Relaxed structures: R-3m Sb2Te3(0001) on P-3m1 HfS2(0001)

3 cells of Sb2Te3(0001) on 4 of HfS2(0001), with [1-100] along [11-20]; the film is strained by −2.1% and −2.1% in the plane and +2.2% along its normal. The learned potential PET-MAD placed the film on the substrate, for up to three pairs of terminations. DFT then relaxed up to 6 Å on each side of the interface, with the rest of the substrate held and the rest of the film rigid, and the same atoms of each slab alone.

The strained slab of R-3m Sb2Te3(0001) alone (18 Sb and 27 Te atoms), relaxed in r2SCAN+rVV10:
45
Lattice="7.2596 0 0 -3.6298 6.287 0 0 0 43.2" pbc="T T F"
Te 4.247 0.902 7.246
Te 0.617 2.996 7.247
Te 4.245 5.091 7.248
Sb 6.669 0.907 8.979
Sb 3.038 3.001 8.979
Sb -0.59 5.098 8.978
Te 1.827 0.902 10.995
Te 5.457 3 10.994
Te 1.827 5.095 10.994
Sb 4.249 0.903 13.007
Sb 0.619 2.999 13.007
Sb 4.249 5.095 13.007
Te 6.669 0.903 14.746
Te 3.039 2.999 14.746
Te -0.591 5.095 14.746
Te 1.829 0.903 17.843
Te 5.459 2.999 17.843
Te 1.829 5.095 17.843
Sb 4.249 0.903 19.582
Sb 0.619 2.999 19.582
Sb 4.249 5.095 19.582
Te 6.669 0.903 21.601
Te 3.039 2.999 21.601
Te -0.591 5.095 21.601
Sb 1.829 0.903 23.619
Sb 5.459 2.999 23.619
Sb 1.829 5.095 23.619
Te 4.249 0.903 25.358
Te 0.619 2.999 25.358
Te 4.249 5.095 25.358
Te 6.669 0.903 28.455
Te 3.039 2.999 28.455
Te -0.591 5.095 28.455
Sb 1.829 0.903 30.195
Sb 5.459 2.999 30.195
Sb 1.829 5.095 30.195
Te 4.25 0.905 32.207
Te 0.62 3 32.207
Te 4.25 5.096 32.207
Sb 6.676 0.904 34.223
Sb 3.046 2.999 34.223
Sb -0.584 5.095 34.223
Te 1.833 0.904 35.954
Te 5.463 3 35.954
Te 1.833 5.095 35.954
